Relaxed structures from a DFT study of a free-standing (111) film of 8 cation layers cut from polar orthorhombic (Pca21) HfO2; polar axis c, with 1 × (F⁻ added on the positive face and O replaced by F on the negative face) per 45 Å² cell

They can include metastable forms, forms that only their symmetry keeps from distorting, and reference structures, such as a clean host or a free molecule. Many lattices were held, and may come from another functional. Learned potentials proposed many of the starting structures, and made any amorphous part.

A film (2 F, 32 Hf and 63 O atoms), relaxed in r2SCAN+rVV10:
97
Lattice="7.1084 0 0 3.5377 6.319 0 0 0 37.4" pbc="T T F"
F 6.169 4.518 7.014
O 0.871 0.169 7.705
O 8.713 5.734 7.722
O 3.609 2.546 7.883
Hf 3.458 4.892 8.424
Hf 5.168 1.321 8.628
Hf 1.808 1.658 8.603
O 6.882 2.483 8.581
Hf 7.144 4.596 8.689
O 3.339 0.282 9.269
O 8.992 3.701 9.397
O 5.083 4.521 9.58
O 9.875 6.316 9.871
O 1.57 1.396 10.626
O 4.612 2.015 10.553
O 7.197 4.603 10.94
Hf 3.447 0.438 11.39
Hf 5.329 3.69 11.471
Hf 8.761 3.337 11.554
Hf 7.117 0.231 11.699
O 3.337 4.443 11.753
O 6.907 2.281 12.181
O 5.419 5.724 12.359
O 5.121 0.171 12.496
O 2.817 1.983 12.733
O 8.139 4.026 13.507
O 5.119 3.395 13.576
O 7.195 0.285 13.914
Hf 6.974 2.45 14.311
Hf 8.868 5.676 14.43
Hf 5.191 5.317 14.512
Hf 3.547 2.233 14.609
O 3.338 0.125 14.658
O 3.332 4.275 15.129
O 5.408 1.407 15.291
O 1.555 2.16 15.413
O 6.363 3.988 15.683
O 8.657 5.398 16.519
O 4.576 6.016 16.455
O 3.623 2.284 16.843
Hf 3.405 4.445 17.256
Hf 5.19 1.004 17.446
Hf 1.761 1.361 17.358
O 6.879 2.123 17.59
Hf 7.086 4.234 17.557
O 6.871 6.277 18.067
O 8.945 3.406 18.23
O 5.094 4.154 18.354
O 9.898 5.989 18.622
O 4.578 1.698 19.391
O 1.549 1.08 19.454
O 7.161 4.284 19.785
Hf 3.405 0.129 20.192
Hf 5.299 3.36 20.299
Hf 8.728 3.003 20.39
O 3.309 4.123 20.526
Hf 3.512 6.235 20.493
O 6.872 1.957 21.009
O 5.374 5.408 21.167
O 8.632 6.156 21.295
O 2.793 1.669 21.559
O 8.119 3.699 22.333
O 5.084 3.082 22.393
O 3.588 6.28 22.728
Hf 6.943 2.124 23.135
Hf 8.833 5.367 23.243
Hf 5.158 5 23.315
Hf 3.513 1.913 23.434
O 6.847 6.122 23.464
O 3.298 3.957 23.949
O 5.369 1.097 24.112
O 1.524 1.828 24.229
O 6.346 3.676 24.486
O 4.573 5.672 25.272
O 8.641 5.104 25.351
O 3.58 1.965 25.667
Hf 3.373 4.132 26.062
Hf 1.729 1.023 26.18
Hf 5.143 0.707 26.311
O 6.85 1.805 26.392
Hf 7.054 3.933 26.352
O 6.834 5.945 26.909
O 1.789 3.107 27.031
O 5.075 3.773 27.15
O 9.932 5.677 27.445
O 1.531 0.823 28.25
O 4.517 1.381 28.238
O 7.132 3.997 28.602
Hf 1.517 2.65 29.099
Hf 5.234 3.123 29.078
Hf 6.906 6.09 29.091
Hf 10.445 5.97 29.346
O 3.234 3.697 29.396
O 6.795 1.783 29.824
O 5.202 5.128 29.877
O 8.603 5.75 30.069
F 2.681 1.335 30.386

A film (2 F, 32 Hf and 63 O atoms), relaxed in r2SCAN+rVV10:
97
Lattice="7.1084 0 0 3.5377 6.319 0 0 0 37.2" pbc="T T F"
F 8.304 3.302 6.983
O 0.963 0.106 7.493
O 8.705 5.784 7.58
O 3.654 2.597 7.76
Hf 1.755 1.74 8.324
Hf 3.437 4.903 8.28
Hf 5.104 1.343 8.523
O 6.776 2.503 8.617
Hf 7.283 4.544 8.612
O 3.329 0.262 9.088
O 5.132 4.5 9.337
O 9.047 3.74 9.352
O 9.897 6.312 9.706
O 1.566 1.416 10.423
O 4.553 2.03 10.432
O 7.218 4.616 10.754
Hf 3.419 0.446 11.207
Hf 5.334 3.701 11.28
Hf 8.785 3.32 11.424
Hf 7.123 0.251 11.529
O 3.36 4.452 11.596
O 6.9 2.296 12.008
O 5.423 5.722 12.179
O 5.114 0.172 12.316
O 2.787 1.971 12.586
O 8.125 4.035 13.345
O 5.115 3.394 13.397
O 7.198 0.296 13.74
Hf 6.966 2.456 14.143
Hf 5.186 5.317 14.338
Hf 8.865 5.689 14.251
Hf 3.545 2.237 14.448
O 3.332 0.128 14.492
O 3.328 4.281 14.953
O 5.404 1.409 15.123
O 1.548 2.171 15.249
O 6.346 3.989 15.515
O 8.651 5.399 16.345
O 4.568 6.02 16.281
O 3.619 2.288 16.671
Hf 3.399 4.449 17.082
Hf 1.754 1.364 17.187
Hf 5.184 1.004 17.276
O 6.873 2.126 17.42
Hf 7.08 4.236 17.385
O 6.865 6.279 17.895
O 8.941 3.409 18.06
O 5.087 4.159 18.184
O 9.892 5.99 18.45
O 4.572 1.7 19.219
O 1.542 1.082 19.283
O 7.154 4.286 19.612
Hf 3.399 0.131 20.021
Hf 5.292 3.362 20.126
Hf 8.722 3.005 20.218
Hf 3.507 6.236 20.321
O 3.303 4.125 20.355
O 6.865 1.959 20.837
O 5.368 5.41 20.996
O 8.625 6.158 21.124
O 2.787 1.671 21.387
O 5.078 3.083 22.221
O 8.112 3.701 22.161
O 3.581 6.281 22.556
Hf 6.936 2.125 22.963
Hf 5.152 5.002 23.144
Hf 8.826 5.369 23.072
Hf 3.506 1.914 23.262
O 6.84 6.123 23.292
O 3.291 3.959 23.777
O 5.362 1.098 23.94
O 1.517 1.829 24.057
O 6.339 3.678 24.315
O 4.565 5.673 25.1
O 8.634 5.105 25.18
O 3.573 1.966 25.495
Hf 3.366 4.133 25.891
Hf 1.722 1.024 26.008
Hf 5.136 0.708 26.14
O 6.843 1.806 26.221
Hf 7.047 3.934 26.181
O 6.827 5.946 26.737
O 1.782 3.108 26.86
O 5.068 3.774 26.978
O 9.924 5.678 27.274
O 1.525 0.823 28.078
O 4.509 1.382 28.067
O 7.125 3.998 28.43
Hf 1.509 2.65 28.927
Hf 5.226 3.124 28.907
Hf 6.899 6.091 28.92
O 3.226 3.698 29.225
Hf 10.438 5.97 29.175
O 6.787 1.784 29.65
O 5.195 5.128 29.706
O 8.595 5.751 29.899
F 2.672 1.335 30.217
